Relaxed point defects in Ag2Al2Te3S (C2)

Each is one defect in a periodic cell, named by the atoms that it adds and removes. Nearby atoms may have rearranged, and its site needn't be the most stable one. Unless it was free, the lattice is the bulk crystal's, which may come from another functional.

One S vacancy (Ag12Al12S5Te18, charge +2), relaxed in r2SCAN+rVV10:
47
Lattice="-3.706 9.3784 -5.4691 3.706 9.3784 5.4691 5.5193 0 -10.9256" pbc="T T T"
Te 3.23 7.448 -12.324
Te 3.095 13.829 -12.343
Ag 1.204 8.784 -11.241
Te 5.491 4.536 -10.921
Ag 3.716 12.462 -9.936
Ag 3.513 6.281 -9.734
Te 1.533 10.841 -9.533
Al 6.051 9.243 -8.82
Al 6.011 15.382 -8.83
S 4.142 8.158 -8.196
S 4.141 14.259 -8.196
Al 2.233 9.242 -7.573
Al 2.272 15.383 -7.562
Te 0.346 7.542 -6.951
Te 6.752 10.839 -6.859
Te 0.267 13.861 -6.869
Ag -1.676 9.315 -6.769
Ag 4.77 6.283 -6.656
Ag 4.568 12.46 -6.458
Te 2.792 4.536 -5.47
Te 2.615 10.754 -5.445
Te 2.574 16.882 -5.441
Ag 7.081 8.781 -5.153
Ag 0.45 12.398 -4.477
Ag 0.83 6.291 -4.443
Te 5.054 7.449 -4.068
Te -1.412 10.411 -4.111
Te 5.187 13.828 -4.051
Al -2.217 12.775 -3.747
Al 3.193 9.17 -3.458
Al 3.221 2.979 -3.394
Al 3.169 15.368 -3.426
S 1.382 1.842 -2.733
S 1.382 8.029 -2.734
S 1.382 14.097 -2.734
Al -0.456 2.978 -2.072
Al -0.429 9.169 -2.007
Al -0.405 15.368 -2.041
Al 4.983 12.775 -1.721
Te 4.176 10.414 -1.355
Ag 1.931 6.291 -1.023
Ag 2.313 12.399 -0.992
Te 0.149 10.755 -0.022
Te 0.192 16.882 -0.025
Ag 4.442 9.314 1.303
Te 2.496 13.86 1.402
Te 2.419 7.542 1.484

One S vacancy (Ag12Al12S5Te18, charge -2), loosely relaxed in r2SCAN+rVV10:
47
Lattice="-3.706 9.3784 -5.4691 3.706 9.3784 5.4691 5.5193 0 -10.9256" pbc="T T T"
Te 3.025 13.762 -12.526
Te 2.885 7.788 -12.382
Ag 0.923 10.404 -12.428
Te 5.386 16.905 -10.921
Te 5.582 4.238 -10.823
Te 5.39 10.521 -10.814
Ag 3.562 6.14 -10.199
Ag 3.523 12.594 -10.061
Te 1.482 10.711 -9.604
Al 6.005 2.335 -8.842
Al 5.958 15.468 -8.809
Al 5.969 9.059 -8.707
S 4.143 7.793 -8.196
S 4.141 14.215 -8.197
Al 2.317 9.059 -7.685
Al 2.325 15.467 -7.583
Al 2.276 2.333 -7.547
Te 0.255 7.623 -6.963
Te 0.316 13.896 -6.984
Te 6.8 10.712 -6.786
Ag -1.829 9.341 -6.256
Ag 4.762 12.598 -6.334
Ag 4.723 6.14 -6.192
Te 2.702 4.237 -5.568
Te 2.893 10.523 -5.578
Te 2.898 16.903 -5.469
Ag 0.879 6.166 -4.654
Ag 1.165 12.563 -4.7
Te -0.825 10.746 -4.055
Te 5.401 7.79 -4.011
Ag 7.358 10.402 -3.963
Te 5.26 13.759 -3.869
Al 3.196 2.882 -3.407
Al 3.184 9.062 -3.362
Al 3.243 15.334 -3.397
S 1.382 1.657 -2.734
S 1.381 7.797 -2.735
S 1.382 14.189 -2.734
Al -0.432 2.881 -2.057
Al -0.421 9.061 -2.106
Al -0.477 15.337 -2.069
Te 3.587 10.745 -1.412
Ag 1.884 6.167 -0.815
Ag 1.597 12.565 -0.766
Ag 4.597 9.339 0.787
Te 2.51 7.623 1.495
Te 2.447 13.896 1.52

One S vacancy (Ag12Al12S5Te18, charge +1, atomic moments summing to 0.4 μB), loosely relaxed in r2SCAN+rVV10:
47
Lattice="-3.706 9.3784 -5.4691 3.706 9.3784 5.4691 5.5193 0 -10.9256" pbc="T T T"
Te 3.184 7.507 -12.389
Te 2.989 13.829 -12.341
Ag 1.144 8.731 -11.193
Te 5.46 4.496 -10.883
Ag 3.673 12.467 -9.994
Ag 3.518 6.363 -9.847
Te 1.514 10.821 -9.524
Al 6.041 9.235 -8.827
Al 5.991 15.366 -8.846
S 4.142 8.14 -8.196
S 4.142 14.215 -8.197
Al 2.243 9.235 -7.565
Al 2.292 15.365 -7.547
Te 0.353 7.543 -6.953
Te 6.769 10.822 -6.869
Te 0.256 13.863 -6.927
Ag -1.628 9.363 -6.641
Ag 4.763 6.361 -6.545
Ag 4.61 12.468 -6.398
Te 2.822 4.495 -5.508
Te 2.66 10.723 -5.43
Te 2.537 16.799 -5.375
Ag 7.14 8.733 -5.199
Ag 0.485 12.345 -4.564
Ag 0.896 6.262 -4.462
Te 5.293 13.829 -4.051
Te 5.101 7.507 -4.003
Te -1.554 10.498 -4.043
Al -1.941 13.023 -3.808
Al 3.19 2.963 -3.425
Al 3.204 9.197 -3.378
Al 3.209 15.257 -3.377
S 1.382 1.796 -2.734
S 1.383 8.024 -2.733
S 1.382 14.006 -2.733
Al -0.439 9.198 -2.089
Al -0.446 15.258 -2.089
Al -0.425 2.964 -2.041
Al 4.706 13.022 -1.659
Te 4.32 10.497 -1.426
Ag 1.869 6.261 -1.004
Ag 2.281 12.343 -0.903
Te 0.227 16.801 -0.091
Te 0.105 10.723 -0.036
Ag 4.392 9.364 1.173
Te 2.412 7.544 1.484
Te 2.508 13.863 1.46

One S vacancy (Ag12Al12S5Te18, charge -1, atomic moments summing to 0.5 μB), loosely relaxed in r2SCAN+rVV10:
47
Lattice="-3.706 9.3784 -5.4691 3.706 9.3784 5.4691 5.5193 0 -10.9256" pbc="T T T"
Te 2.995 13.764 -12.473
Te 2.86 7.811 -12.39
Ag 0.962 10.315 -12.433
Te 5.372 16.877 -10.933
Te 5.542 4.263 -10.825
Te 5.468 10.563 -10.845
Ag 3.561 6.203 -10.183
Ag 3.543 12.528 -10.035
Te 1.474 10.693 -9.597
Al 5.929 2.485 -8.812
Al 5.947 15.454 -8.812
Al 5.984 9.068 -8.733
S 4.142 7.835 -8.196
S 4.141 14.189 -8.197
Al 2.299 9.067 -7.66
Al 2.356 2.486 -7.581
Al 2.336 15.454 -7.58
Te 0.26 7.594 -6.951
Te 0.301 13.907 -6.992
Te 6.81 10.692 -6.796
Ag 4.741 12.528 -6.36
Ag -1.848 9.291 -6.313
Ag 4.722 6.204 -6.209
Te 2.74 4.263 -5.566
Te 2.816 10.562 -5.548
Te 2.912 16.876 -5.459
Ag 0.995 12.525 -4.679
Ag 0.881 6.183 -4.628
Te -1.012 10.725 -4.06
Te 5.424 7.812 -4.002
Ag 7.322 10.314 -3.959
Te 5.288 13.763 -3.921
Al 3.202 2.875 -3.405
Al 3.206 9.089 -3.367
Al 3.241 15.308 -3.383
S 1.382 1.663 -2.733
S 1.382 7.854 -2.734
S 1.383 14.148 -2.733
Al -0.437 2.876 -2.062
Al -0.442 9.089 -2.099
Al -0.476 15.308 -2.084
Te 3.777 10.725 -1.407
Ag 1.882 6.184 -0.839
Ag 1.77 12.525 -0.788
Ag 4.612 9.291 0.848
Te 2.504 7.594 1.485
Te 2.462 13.906 1.526

One Te vacancy (Ag12Al12S6Te17, charge +2), loosely relaxed in r2SCAN+rVV10:
47
Lattice="-3.706 9.3784 -5.4691 3.706 9.3784 5.4691 5.5193 0 -10.9256" pbc="T T T"
Al 2.355 11.737 -13.45
Te 3.112 7.571 -12.406
Ag 1.093 9.391 -11.86
Ag 3.617 12.578 -10.149
Ag 3.258 6.567 -9.895
Te 1.605 10.779 -9.513
Al 5.924 9.137 -8.803
Al 5.925 15.309 -8.788
S 4.015 1.588 -8.28
S 4.073 14.175 -8.19
S 4.123 7.988 -8.076
Al 2.252 2.857 -7.552
Al 2.274 9.197 -7.545
Al 2.251 15.4 -7.528
Te 0.252 7.674 -6.962
Te 6.783 10.802 -6.959
Te 6.618 4.625 -6.946
Te 0.213 13.848 -6.886
Ag 4.662 12.501 -6.407
Ag 4.518 6.315 -6.208
Ag -1.862 9.28 -6.205
Te 2.759 4.309 -5.465
Te 2.761 10.698 -5.465
Te 2.755 16.945 -5.463
Ag 1.001 6.316 -4.723
Ag 7.381 9.283 -4.726
Ag 0.859 12.502 -4.526
Te -1.098 4.625 -3.982
Te 5.267 7.676 -3.968
Te -1.262 10.803 -3.976
Te 5.306 13.848 -4.046
Al 3.269 2.856 -3.379
Al 3.243 9.196 -3.386
Al 3.268 15.399 -3.403
S 1.393 7.989 -2.854
S 1.447 14.173 -2.74
S 1.505 1.589 -2.648
Al -0.409 9.139 -2.127
Al -0.405 15.309 -2.144
Te 3.914 10.78 -1.42
Ag 2.261 6.568 -1.036
Ag 1.902 12.579 -0.779
Te -0.001 10.621 -0.002
Te -0.001 16.755 -0.003
Ag 4.418 9.397 0.931
Te 2.404 7.57 1.476
Al 3.163 11.727 2.506

One Te vacancy (Ag12Al12S6Te17, charge -2), loosely relaxed in r2SCAN+rVV10:
47
Lattice="-3.706 9.3784 -5.4691 3.706 9.3784 5.4691 5.5193 0 -10.9256" pbc="T T T"
Te 3.058 13.696 -12.699
Te 3.08 7.759 -12.58
Ag 0.941 9.42 -11.89
Te 5.414 4.469 -11.026
Ag 3.539 6.398 -10.17
Ag 3.588 12.622 -10.194
Te 1.572 10.798 -9.526
Al 5.788 2.563 -9.181
Al 5.947 9.14 -8.925
Al 5.952 15.361 -8.863
S 4.155 7.912 -8.192
S 4.141 14.157 -8.19
S 3.886 1.843 -8.068
Al 2.273 9.092 -7.629
Al 2.277 15.364 -7.586
Al 2.132 3.053 -7.451
Te 6.731 10.812 -7.032
Te 0.059 7.878 -6.918
Te 0.45 13.668 -6.755
Ag 4.901 6.174 -6.309
Ag 4.7 12.54 -6.261
Te 2.823 10.554 -5.484
Te 2.735 16.923 -5.507
Te 2.763 4.524 -5.371
Ag 8.054 9.783 -4.848
Ag 0.8 6.427 -4.663
Ag 0.312 10.762 -4.438
Ag -2.194 9.836 -4.119
Te 5.538 7.719 -4.045
Te 5.199 14.029 -3.962
Al 3.378 9.027 -3.375
Al 3.226 2.925 -3.321
Al 3.125 15.501 -3.318
S 1.343 14.16 -2.949
S 1.431 1.728 -2.64
S 1.622 7.775 -2.647
Al -0.221 9.184 -2.473
Al -0.42 2.955 -2.216
Al -0.455 15.302 -2.214
Te 3.859 10.806 -1.46
Ag 1.717 12.548 -1.005
Ag 2.109 6.043 -0.795
Te -0.099 10.551 -0.145
Te 0.096 16.759 -0.094
Ag 4.575 9.517 0.92
Te 2.492 13.918 1.321
Te 2.526 7.679 1.428

One Te vacancy (Ag12Al12S6Te17, charge +1, atomic moments summing to 0.4 μB), relaxed in r2SCAN+rVV10:
47
Lattice="-3.706 9.3784 -5.4691 3.706 9.3784 5.4691 5.5193 0 -10.9256" pbc="T T T"
Al 2.494 11.467 -13.013
Te 3.113 7.589 -12.453
Ag 1.092 9.335 -11.784
Ag 3.454 12.563 -10.496
Ag 3.229 6.618 -9.933
Te 1.554 10.802 -9.462
Al 5.888 15.315 -8.833
Al 5.887 9.147 -8.743
S 4.019 14.122 -8.355
S 4.084 1.608 -8.226
S 4.089 7.964 -8.052
Al 2.333 2.858 -7.57
Al 2.253 15.364 -7.576
Al 2.267 9.208 -7.515
Te 6.581 4.678 -7.282
Te 0.208 7.717 -6.964
Te 6.768 10.848 -6.993
Te 0.198 13.862 -6.877
Ag 4.652 12.569 -6.461
Ag 4.619 6.275 -6.159
Ag -1.886 9.401 -6.212
Te 2.76 4.335 -5.465
Te 2.76 10.738 -5.465
Te 2.76 16.866 -5.464
Ag 0.899 6.273 -4.772
Ag 7.406 9.4 -4.72
Ag 0.866 12.57 -4.472
Te 5.319 13.86 -4.054
Te 5.31 7.718 -3.966
Te -1.25 10.849 -3.939
Te -1.062 4.677 -3.647
Al 3.186 2.859 -3.361
Al 3.251 9.208 -3.415
Al 3.266 15.363 -3.354
S 1.428 7.965 -2.88
S 1.434 1.608 -2.705
S 1.499 14.12 -2.575
Al -0.369 9.149 -2.189
Al -0.369 15.315 -2.098
Te 3.965 10.802 -1.468
Ag 2.287 6.62 -0.999
Ag 2.064 12.562 -0.433
Te -0.001 10.602 -0.002
Te 0.001 16.818 -0.003
Ag 4.426 9.335 0.852
Te 2.406 7.588 1.52
Al 3.025 11.466 2.082

One Te vacancy (Ag12Al12S6Te17, charge -1, atomic moments summing to 0.5 μB), loosely relaxed in r2SCAN+rVV10:
47
Lattice="-3.706 9.3784 -5.4691 3.706 9.3784 5.4691 5.5193 0 -10.9256" pbc="T T T"
Te 3.14 13.809 -12.586
Te 3.143 7.715 -12.531
Ag 1.004 9.388 -11.916
Ag 3.604 6.35 -10.095
Ag 3.619 12.58 -10.123
Te 1.567 10.798 -9.548
Al 6.036 2.729 -9.05
Al 5.959 9.187 -8.922
Al 5.985 15.352 -8.837
S 4.081 1.826 -8.177
S 4.149 7.981 -8.2
S 4.153 14.177 -8.183
Al 2.238 2.993 -7.565
Al 2.248 9.129 -7.622
Al 2.281 15.356 -7.566
Te 6.742 10.765 -6.964
Te 0.072 7.861 -6.929
Te 0.414 13.691 -6.776
Ag 4.817 6.194 -6.409
Ag 4.665 12.473 -6.298
Te 2.783 4.459 -5.454
Te 2.674 10.617 -5.453
Te 2.769 16.933 -5.521
Ag 0.823 6.353 -4.72
Ag 7.578 9.462 -4.56
Ag 0.094 10.877 -4.446
Te 5.406 7.642 -4.069
Ag -2.353 9.769 -4.149
Te 5.226 13.997 -4.02
Al 3.315 9.064 -3.4
Al 3.226 2.922 -3.347
Al 3.177 15.5 -3.334
S 1.362 14.218 -2.907
S 1.544 7.813 -2.715
S 1.443 1.713 -2.649
Al -0.276 9.215 -2.451
Al -0.421 2.905 -2.195
Al -0.401 15.429 -2.222
Te 3.951 10.787 -1.495
Ag 1.821 12.542 -1.036
Ag 2.075 6.095 -0.871
Te -0.049 10.606 -0.161
Te -0.039 4.423 -0.079
Te 0.131 16.86 -0.022
Ag 4.601 9.504 0.91
Te 2.502 13.884 1.347
Te 2.515 7.709 1.378

One Ag vacancy (Ag11Al12S6Te18, charge -1), relaxed in r2SCAN+rVV10:
47
Lattice="-3.706 9.3784 -5.4691 3.706 9.3784 5.4691 5.5193 0 -10.9256" pbc="T T T"
Te 2.843 7.796 -12.382
Te 3.046 13.869 -12.368
Te 5.501 4.406 -10.934
Te 5.502 10.622 -10.929
Te 5.512 16.882 -10.911
Ag 3.558 6.334 -10.124
Ag 3.486 12.408 -9.98
Te 1.441 10.593 -9.645
Al 5.941 2.891 -8.82
Al 5.988 9.133 -8.827
Al 5.98 15.424 -8.759
S 4.142 7.952 -8.192
S 4.127 14.186 -8.226
S 4.191 1.676 -8.108
Al 2.361 2.874 -7.59
Al 2.274 9.165 -7.628
Al 2.329 15.406 -7.515
Te 0.29 7.608 -6.906
Te 6.767 10.738 -6.901
Te 0.302 13.861 -6.929
Ag -1.79 9.364 -6.38
Ag 4.688 12.505 -6.376
Ag 4.678 6.245 -6.348
Te 2.755 4.373 -5.459
Te 2.765 10.621 -5.485
Te 2.932 16.91 -5.474
Ag 0.857 12.496 -4.558
Ag 0.847 6.237 -4.538
Ag 7.33 9.413 -4.482
Te 5.253 7.633 -3.984
Te -1.234 10.772 -4.026
Te 5.25 13.883 -4.003
Al 3.284 2.839 -3.385
Al 3.218 9.142 -3.356
Al 3.199 15.395 -3.378
S 1.395 1.701 -2.749
S 1.362 7.968 -2.721
S 1.379 14.194 -2.709
Al -0.441 2.888 -2.111
Al -0.53 9.109 -2.105
Al -0.462 15.391 -2.089
Te 4.016 10.753 -1.451
Ag 1.928 6.236 -0.916
Ag 1.922 12.466 -0.89
Ag 4.661 9.306 0.874
Te 2.516 7.631 1.447
Te 2.459 13.885 1.464

One Al vacancy (Ag12Al11S6Te18, charge -3), loosely relaxed in r2SCAN+rVV10:
47
Lattice="-3.706 9.3784 -5.4691 3.706 9.3784 5.4691 5.5193 0 -10.9256" pbc="T T T"
Te 3.074 13.773 -12.596
Te 3.039 7.633 -12.36
Ag 0.924 9.442 -11.922
Te 5.426 10.565 -10.949
Ag 3.58 12.67 -10.171
Ag 3.78 6.11 -10.138
Te 1.579 10.785 -9.492
Al 5.992 9.137 -8.847
Al 5.974 15.451 -8.824
S 4.103 1.751 -8.18
S 4.161 7.917 -8.215
S 4.154 14.217 -8.186
Al 2.292 2.761 -7.557
Al 2.347 9.139 -7.602
Al 2.301 15.387 -7.566
Te 0.288 7.663 -6.939
Te 6.792 10.756 -6.95
Te 0.309 13.869 -6.867
Ag 4.855 6.145 -6.406
Ag 4.743 12.511 -6.33
Ag -1.657 9.512 -6.235
Te 2.768 4.357 -5.468
Te 2.792 10.61 -5.47
Te 2.773 16.897 -5.465
Ag 0.845 6.206 -4.597
Ag 7.28 9.459 -4.466
Ag 0.763 12.376 -4.471
Te 5.237 7.598 -4.032
Te 5.256 13.895 -3.953
Te -1.377 10.814 -3.88
Al 3.215 9.1 -3.358
Al 3.214 15.389 -3.356
Al 3.239 2.9 -3.343
S 1.389 1.726 -2.739
S 1.408 7.878 -2.731
S 1.352 14.267 -2.736
Al -0.454 9.134 -2.246
Al -0.414 3.011 -2.058
Al -0.548 15.391 -2.003
Te 3.856 10.759 -1.437
Ag 1.758 6.144 -0.873
Ag 1.739 12.493 -0.927
Te 0.023 16.976 0.017
Te 0.113 4.199 0.107
Ag 4.539 9.397 0.913
Te 2.429 13.879 1.409
Te 2.499 7.62 1.457

One Al vacancy (Ag12Al11S6Te18, charge -2, atomic moments summing to 0.6 μB), loosely relaxed in r2SCAN+rVV10:
47
Lattice="-3.706 9.3784 -5.4691 3.706 9.3784 5.4691 5.5193 0 -10.9256" pbc="T T T"
Te 3.134 13.646 -12.622
Te 3.03 7.66 -12.377
Ag 0.912 9.451 -11.91
Te 5.46 10.589 -10.887
Te 5.484 16.941 -10.924
Ag 3.783 6.132 -10.16
Ag 3.589 12.658 -10.118
Te 1.578 10.77 -9.478
Al 5.994 9.112 -8.802
Al 5.987 15.443 -8.827
S 4.132 1.76 -8.182
S 4.166 7.879 -8.186
S 4.159 14.225 -8.185
Al 2.302 2.756 -7.579
Al 2.349 9.125 -7.587
Al 2.302 15.402 -7.573
Te 0.262 7.687 -6.899
Te 6.79 10.756 -6.93
Te 0.277 13.913 -6.888
Ag 4.826 6.024 -6.426
Ag 4.75 12.533 -6.318
Ag -1.773 9.504 -6.218
Te 2.762 4.335 -5.471
Te 2.807 10.628 -5.478
Te 2.771 16.907 -5.464
Ag 0.865 6.2 -4.585
Ag 0.821 12.411 -4.551
Ag 7.247 9.467 -4.44
Te 5.227 7.575 -4.077
Te -1.363 10.94 -3.851
Te 5.274 13.916 -3.947
Al 3.216 9.109 -3.373
Al 3.232 15.409 -3.351
Al 3.245 2.889 -3.329
S 1.36 7.947 -2.763
S 1.392 14.227 -2.751
S 1.385 1.719 -2.723
Al -0.473 9.2 -2.163
Al -0.425 3.006 -2.062
Al -0.499 15.346 -2.066
Te 3.885 10.739 -1.441
Ag 1.7 6.183 -0.941
Ag 1.789 12.481 -0.92
Te 0.112 4.217 0.087
Ag 4.524 9.38 0.928
Te 2.48 7.591 1.444
Te 2.442 13.881 1.406

One interstitial S atom (Ag12Al12S7Te18, charge -2), relaxed in r2SCAN+rVV10:
49
Lattice="-3.706 9.3784 -5.4691 3.706 9.3784 5.4691 5.5193 0 -10.9256" pbc="T T T"
Te 3.2 14.008 -12.468
Te 3.084 7.591 -12.321
Ag 1.045 9.447 -11.95
Te 5.453 10.716 -10.986
Te 5.347 4.398 -10.947
Te 5.339 16.803 -10.648
Ag 3.405 12.486 -10.199
Ag 3.505 6.283 -9.836
Te 1.452 10.677 -9.443
Al 5.986 9.196 -8.928
Al 5.989 3.016 -8.812
Al 5.899 15.276 -8.693
S 4.14 1.822 -8.195
S 4.14 8.112 -8.195
S 4.138 13.93 -8.197
Al 2.377 15.276 -7.699
Al 2.291 3.017 -7.579
Al 2.292 9.195 -7.461
Te 6.824 10.68 -6.946
Te 0.314 13.88 -6.911
Te 0.726 7.34 -6.67
Ag 4.773 6.278 -6.556
Ag 4.87 12.489 -6.193
Ag -1.491 8.811 -5.875
Te 2.939 16.8 -5.743
Te 2.931 4.397 -5.443
Te 2.823 10.718 -5.406
Ag 0.835 12.484 -4.539
Ag 7.23 9.451 -4.441
Ag 1.013 6.019 -4.17
Te 5.194 7.592 -4.073
Te -1.275 10.789 -4.066
Te 5.081 14.01 -3.923
Al 3.197 2.899 -3.329
Al 3.27 9.193 -3.334
Al 2.917 15.786 -3.222
S 1.376 1.841 -2.737
S 1.38 8.089 -2.731
S 1.381 14.143 -2.732
S 1.386 17.43 -2.73
Al -0.151 15.789 -2.241
Al -0.44 2.903 -2.136
Al -0.512 9.193 -2.134
Te 4.037 10.789 -1.404
Ag 1.745 6.024 -1.284
Ag 1.924 12.48 -0.926
Ag 4.26 8.823 0.419
Te 2.043 7.349 1.209
Te 2.441 13.88 1.444

One interstitial S atom (Ag12Al12S7Te18, charge -1, atomic moments summing to 0.7 μB), loosely relaxed in r2SCAN+rVV10:
49
Lattice="-3.706 9.3784 -5.4691 3.706 9.3784 5.4691 5.5193 0 -10.9256" pbc="T T T"
Te 3.198 13.967 -12.473
Te 3.085 7.601 -12.325
Ag 1.072 9.466 -11.929
Te 5.436 10.716 -10.97
Te 5.374 4.409 -10.943
Te 5.309 16.833 -10.707
Ag 3.436 12.521 -10.124
Ag 3.491 6.257 -9.862
Te 1.465 10.698 -9.435
Al 5.968 9.192 -8.912
Al 5.985 2.99 -8.835
Al 5.931 15.322 -8.723
S 4.139 1.808 -8.195
S 4.14 8.058 -8.196
S 4.137 14.033 -8.194
Al 2.344 15.323 -7.666
Al 2.293 2.991 -7.558
Al 2.311 9.191 -7.479
Te 6.814 10.698 -6.956
Te 0.308 13.88 -6.902
Te 0.639 7.427 -6.679
Ag 4.788 6.256 -6.531
Ag 4.842 12.519 -6.267
Ag -1.634 8.941 -6.051
Te 2.963 16.835 -5.683
Te 2.906 4.408 -5.449
Te 2.842 10.714 -5.421
Ag 0.823 12.433 -4.562
Ag 7.202 9.467 -4.461
Ag 1 6.044 -4.197
Te 5.19 7.6 -4.066
Te -1.293 10.756 -4.068
Te 5.082 13.967 -3.921
Al 3.196 2.907 -3.333
Al 3.262 9.191 -3.343
Al 2.97 15.647 -3.234
S 1.377 1.801 -2.737
S 1.379 8.085 -2.731
S 1.38 14.061 -2.734
S 1.384 17.307 -2.728
Al -0.208 15.648 -2.232
Al -0.438 2.908 -2.135
Al -0.504 9.191 -2.121
Te 4.053 10.759 -1.399
Ag 1.763 6.05 -1.26
Ag 1.936 12.433 -0.906
Ag 4.404 8.969 0.606
Te 2.132 7.437 1.214
Te 2.449 13.882 1.436

One interstitial Te atom (Ag12Al12S6Te19, charge -2), relaxed in r2SCAN+rVV10:
49
Lattice="-3.706 9.3784 -5.4691 3.706 9.3784 5.4691 5.5193 0 -10.9256" pbc="T T T"
Te 3.27 13.995 -12.435
Te 3.075 7.612 -12.275
Ag 1.009 9.441 -11.935
Te 5.399 4.411 -10.931
Te 5.377 16.83 -10.598
Ag 3.409 12.395 -10.204
Ag 3.534 6.259 -9.816
Te 1.418 10.646 -9.427
Al 6.017 9.201 -8.936
Al 6.018 3.023 -8.788
Al 5.837 15.295 -8.63
S 4.163 1.831 -8.19
S 4.145 8.143 -8.222
S 4.123 13.874 -8.21
Al 2.379 15.235 -7.753
Al 2.32 3.029 -7.562
Al 2.289 9.186 -7.441
Te 6.87 10.651 -6.939
Te 0.342 13.867 -6.873
Te 0.821 7.248 -6.652
Ag 4.869 6.328 -6.642
Ag 4.897 12.45 -6.214
Te 2.928 16.762 -5.798
Ag -1.319 8.633 -5.587
Te 3.057 4.474 -5.513
Te 2.839 10.712 -5.402
Ag 0.92 12.508 -4.463
Ag 7.255 9.444 -4.413
Ag 1.037 5.902 -4.15
Te 5.206 7.594 -4.096
Te -1.219 10.824 -4.019
Te 5.098 13.989 -3.946
Al 3.271 3.003 -3.371
Al 3.288 9.192 -3.318
S 1.253 2.244 -3.173
Al 3.009 15.819 -3.246
S 1.384 8.068 -2.772
S 1.419 14.248 -2.725
Te 1.424 17.922 -2.739
Al -0.156 15.834 -2.2
Al -0.5 2.986 -2.136
Al -0.493 9.171 -2.125
Te 4.03 10.817 -1.402
Ag 1.792 6.033 -1.33
Ag 1.93 12.544 -0.943
Te -0.008 10.714 -0.068
Ag 4.115 8.551 0.094
Te 1.969 7.243 1.235
Te 2.353 13.941 1.456

One interstitial Te atom (Ag12Al12S6Te19, charge -1, atomic moments summing to 0.6 μB), loosely relaxed in r2SCAN+rVV10:
49
Lattice="-3.706 9.3784 -5.4691 3.706 9.3784 5.4691 5.5193 0 -10.9256" pbc="T T T"
Te 3.234 13.967 -12.422
Te 3.082 7.631 -12.287
Ag 1.031 9.463 -11.957
Te 5.429 4.459 -10.921
Te 5.31 16.813 -10.615
Ag 3.426 12.404 -10.161
Ag 3.536 6.268 -9.843
Te 1.389 10.681 -9.455
Al 6.011 9.237 -8.881
Al 6.01 3.026 -8.811
Al 5.868 15.304 -8.637
S 4.16 1.851 -8.192
S 4.147 8.125 -8.222
S 4.134 13.912 -8.22
Al 2.372 15.254 -7.775
Al 2.315 3.029 -7.56
Al 2.287 9.213 -7.502
Te 6.893 10.699 -6.919
Te 0.331 13.887 -6.911
Te 0.742 7.317 -6.707
Ag 4.853 6.32 -6.613
Ag 4.858 12.446 -6.269
Te 2.979 16.751 -5.802
Te 2.975 4.513 -5.514
Ag -1.401 8.579 -5.546
Te 2.816 10.715 -5.441
Ag 0.861 12.477 -4.552
Ag 7.229 9.475 -4.407
Ag 1.004 6.024 -4.152
Te 5.202 7.617 -4.106
Te -1.255 10.813 -4.024
Te 5.124 13.956 -3.976
Al 3.216 3.014 -3.388
Al 3.281 9.216 -3.355
Al 3.045 15.63 -3.317
S 1.288 2.09 -3.007
S 1.394 8.105 -2.742
S 1.412 14.126 -2.74
Te 1.474 17.749 -2.728
Al -0.186 15.665 -2.152
Al -0.466 3.019 -2.122
Al -0.49 9.202 -2.102
Te 4.048 10.821 -1.434
Ag 1.841 6.113 -1.268
Ag 1.95 12.508 -0.89
Te -0.009 10.72 -0.034
Ag 4.231 8.592 0.104
Te 2.092 7.371 1.292
Te 2.391 13.957 1.454

One interstitial Ag atom (Ag13Al12S6Te18, charge +1), relaxed in r2SCAN+rVV10:
49
Lattice="-3.706 9.3784 -5.4691 3.706 9.3784 5.4691 5.5193 0 -10.9256" pbc="T T T"
Te 3.053 7.602 -12.43
Te 3.005 13.849 -12.375
Ag 0.97 9.46 -11.983
Ag 3.672 6.123 -10.056
Ag 3.657 12.48 -10.058
Ag 1.446 7.747 -9.851
Te 1.561 10.754 -9.479
Al 5.974 15.339 -8.862
Al 5.997 2.873 -8.835
Al 6.01 9.111 -8.82
S 4.108 1.722 -8.28
S 4.159 7.926 -8.195
S 4.149 14.161 -8.205
Al 2.283 2.879 -7.57
Al 2.287 15.325 -7.646
Al 2.345 9.144 -7.524
Te 0.282 7.584 -6.93
Te 6.753 10.726 -6.907
Te 0.29 13.821 -6.933
Ag 4.643 6.213 -6.373
Ag -1.788 9.329 -6.395
Ag 4.675 12.454 -6.388
Te 2.748 4.355 -5.47
Te 2.572 16.833 -5.491
Te 2.76 10.626 -5.437
Ag 7.328 9.315 -4.58
Ag 0.816 12.47 -4.56
Ag 0.855 6.228 -4.549
Te 5.241 7.604 -4.044
Te -1.239 10.711 -4.038
Te 5.195 13.85 -4.033
Al 3.193 2.86 -3.373
Al 3.234 9.11 -3.355
Al 3.121 15.324 -3.362
S 1.373 1.689 -2.7
S 1.383 7.937 -2.746
S 1.321 14.135 -2.708
Al -0.481 2.877 -2.113
Al -0.436 9.145 -2.116
Al -0.501 15.359 -2.108
Te 3.986 10.733 -1.454
Ag 1.954 6.232 -0.954
Ag 1.905 12.452 -0.892
Te 0.063 4.361 -0.022
Te 0.005 10.592 0.004
Te 0.01 16.852 -0.017
Ag 4.467 9.443 0.951
Te 2.484 7.588 1.428
Te 2.491 13.858 1.431
